Relaxed point defects in K2Sb4S7 (C2/c)

Each is one defect in a periodic cell, named by the atoms that it adds and removes. Nearby atoms may have rearranged, and its site needn't be the most stable one. Unless it was free, the lattice is the bulk crystal's, which may come from another functional.

One interstitial H atom (HK12S42Sb24, charge +1), loosely relaxed in r2SCAN+rVV10:
79
Lattice="10.0288 0 -0.033 5.0144 11.9387 -0.0165 -1.6096 0 17.5375" pbc="T T T"
Sb 3.312 4.145 0.512
Sb 8.222 8.256 0.499
Sb 8.305 0.274 0.569
S 5.262 5.598 0.638
S 10.239 9.61 0.618
S 10.303 1.656 0.662
Sb 9.911 5.039 1.742
Sb 4.883 8.961 2.034
Sb 5.013 1.029 2.134
S 12.116 5.972 2.12
S 7.102 9.968 2.209
S 7.213 2.072 2.356
S 8.648 6.967 2.608
S 3.665 2.994 2.726
S 13.667 10.956 2.71
K 11.359 8.81 3.528
K 1.39 0.89 3.586
K 6.302 4.999 3.587
H 8.791 3.181 3.898
S 9.752 4.085 4.268
S 4.631 7.861 4.334
S 9.674 11.866 4.387
K 2.901 4.872 5.146
K 7.961 8.866 5.091
K 7.825 0.728 5.256
S 5.633 3.014 6.036
S 5.632 10.906 5.996
S 10.591 6.864 6.056
S 2.133 1.997 6.505
S 12.215 9.823 6.464
S 7.05 6.106 6.554
Sb 4.352 1.016 6.695
Sb 4.442 8.863 6.668
Sb 9.187 5.085 7.013
S 9.04 9.554 8.007
S 9.057 1.573 8.053
S 3.882 5.592 8.063
Sb 11.051 8.203 8.135
Sb 1.008 0.171 8.191
Sb 5.88 4.22 8.243
Sb 2.339 3.753 9.349
Sb 7.344 7.805 9.264
Sb 12.492 11.676 9.297
S 4.352 2.381 9.446
S 9.278 6.264 9.381
S 4.441 10.253 9.423
Sb 9.099 2.927 10.811
Sb 3.958 6.99 10.83
Sb 9.127 10.932 10.806
S 6.184 6.005 10.947
S 1.272 1.918 11.049
S 11.319 9.878 10.97
S 7.853 8.923 11.448
S 7.803 0.949 11.481
S 2.748 4.954 11.514
K 5.541 3.067 12.332
K 10.507 7.003 12.329
K 5.541 10.987 12.33
S 3.834 0.05 13.109
S 8.81 4.039 13.083
S 3.772 8.029 13.14
K 7.075 7.052 13.878
K 12.13 10.991 13.901
K 2.137 3.035 13.96
S 9.822 8.934 14.74
S -0.179 0.993 14.768
S 4.826 4.977 14.767
S 6.384 1.979 15.243
S 6.345 9.933 15.241
S 1.345 5.943 15.291
Sb 8.587 3 15.391
Sb 8.56 10.937 15.409
Sb 3.548 6.97 15.45
S 8.245 6.345 16.793
S 3.326 2.326 16.877
Sb 5.269 3.79 16.928
Sb 10.237 7.764 16.921
S 3.208 10.363 16.864
Sb 5.213 11.759 16.935

One interstitial H atom (HK12S42Sb24, charge -1), loosely relaxed in r2SCAN+rVV10:
79
Lattice="10.0288 0 -0.033 5.0144 11.9387 -0.0165 -1.6096 0 17.5375" pbc="T T T"
Sb 8.291 0.26 0.53
Sb 3.252 4.1 0.544
Sb 8.273 8.165 0.482
S 10.273 9.54 0.615
S 10.28 1.65 0.653
S 5.195 5.543 0.677
Sb 9.862 4.925 2.032
Sb 4.937 8.984 2.012
Sb 4.948 0.954 2.142
S 12.085 5.918 2.16
S 7.136 10.008 2.189
S 7.14 2.016 2.26
S 3.634 2.942 2.749
S 8.635 6.967 2.673
S 13.664 10.954 2.674
K 11.435 8.836 3.491
K 1.33 0.92 3.593
K 6.336 4.915 3.552
S 9.678 3.904 4.332
S 4.659 7.874 4.297
S 9.743 11.874 4.423
K 8.009 8.959 5.081
K 7.941 0.929 5.182
K 2.879 4.919 5.172
S 10.61 7.049 5.912
S 5.664 3.066 5.977
S 5.678 10.944 5.978
S 7.239 6.076 6.389
S 12.281 9.933 6.41
S 2.2 1.996 6.504
Sb 9.389 5.034 6.637
Sb 4.438 8.91 6.623
Sb 4.447 1.094 6.743
S 9.02 9.67 8.02
S 9.143 1.566 8.081
Sb 11.066 8.121 8.123
Sb 1.107 0.154 8.189
Sb 5.855 4.398 8.164
S 3.156 5.996 8.208
H 7.339 3.532 8.653
Sb 7.487 7.891 9.124
Sb 2.283 3.836 9.316
S 9.399 6.36 9.327
Sb 12.533 11.635 9.251
S 4.418 2.55 9.38
S 4.498 10.243 9.414
Sb 9.223 2.856 10.732
Sb 3.924 6.958 10.68
S 6.144 5.938 10.8
Sb 9.164 10.955 10.786
S 11.34 9.887 10.984
S 1.329 1.782 11.101
S 7.826 0.949 11.42
S 7.829 8.973 11.381
S 2.743 4.943 11.512
K 5.586 3.094 12.293
K 10.5 7.002 12.285
K 5.507 10.935 12.362
S 8.787 4.021 13.032
S 3.878 0.034 13.138
S 3.751 8 13.181
K 7.023 7.048 13.789
K 2.189 2.986 13.92
K 12.146 11.014 13.885
S 9.86 8.905 14.727
S -0.174 1.005 14.755
S 4.805 4.977 14.777
S 6.385 1.994 15.227
S 1.312 5.87 15.242
Sb 8.589 3.038 15.331
S 6.392 9.933 15.264
Sb 3.499 6.978 15.412
Sb 8.621 10.913 15.419
S 8.171 6.326 16.738
S 3.261 2.297 16.843
S 3.246 10.356 16.828
Sb 5.196 3.772 16.943
Sb 10.209 7.647 16.88
Sb 5.222 11.776 16.934

One interstitial H atom (HK12S42Sb24, atomic moments summing to 0.6 μB), loosely relaxed in r2SCAN+rVV10:
79
Lattice="10.0288 0 -0.033 5.0144 11.9387 -0.0165 -1.6096 0 17.5375" pbc="T T T"
Sb 8.298 0.265 0.525
Sb 3.236 4.114 0.523
Sb 8.271 8.192 0.487
S 10.287 1.661 0.638
S 5.179 5.57 0.633
S 10.289 9.549 0.611
Sb 9.828 4.94 2.024
Sb 4.952 9.005 2.005
Sb 4.946 0.972 2.091
S 7.133 2.03 2.243
S 12.061 5.909 2.157
S 7.153 10.032 2.188
S 3.631 2.951 2.717
S 8.622 6.985 2.673
S 13.674 10.966 2.674
K 11.437 8.818 3.503
K 1.317 0.941 3.596
K 6.302 4.938 3.555
S 4.662 7.883 4.296
S 9.567 3.92 4.351
S 9.736 11.904 4.413
K 2.817 4.865 5.122
K 8 8.959 5.086
K 7.905 0.919 5.172
S 10.562 6.964 5.943
S 5.643 3.104 6.034
S 5.66 10.939 5.978
S 12.272 9.877 6.435
S 2.176 2.008 6.525
S 7.116 6.079 6.517
Sb 4.462 8.88 6.619
Sb 4.419 1.085 6.701
Sb 9.298 4.977 6.672
S 9.124 9.618 8.01
S 9.12 1.557 8.068
S 3.508 5.841 8.072
Sb 11.094 8.103 8.106
Sb 1.075 0.145 8.191
Sb 5.811 4.413 8.207
H 7.337 3.634 8.724
Sb 7.501 7.891 9.145
Sb 2.295 3.821 9.307
Sb 12.537 11.63 9.262
S 4.44 2.589 9.425
S 9.384 6.35 9.351
S 4.504 10.246 9.43
Sb 9.176 2.893 10.734
S 6.152 5.897 10.712
Sb 3.943 6.997 10.711
Sb 9.187 10.955 10.832
S 1.337 1.863 11.042
S 11.36 9.872 10.993
S 7.844 0.949 11.431
S 7.842 8.969 11.403
S 2.728 4.991 11.477
K 5.602 3.079 12.335
K 10.472 7.011 12.287
K 5.557 10.983 12.351
S 8.787 4.011 13.033
S 3.886 0.042 13.141
S 3.852 7.984 13.12
K 7.059 7.023 13.796
K 2.165 3.013 13.912
K 12.164 11.004 13.889
S 9.865 8.911 14.734
S -0.179 1.004 14.751
S 4.813 4.959 14.762
S 6.38 1.977 15.244
S 1.31 5.882 15.205
S 6.397 9.935 15.257
Sb 8.582 3.021 15.353
Sb 3.503 6.945 15.392
Sb 8.62 10.909 15.443
S 3.252 2.295 16.839
S 8.17 6.32 16.759
S 3.257 10.352 16.834
Sb 5.194 3.765 16.942
Sb 10.204 7.65 16.887
Sb 5.232 11.776 16.93
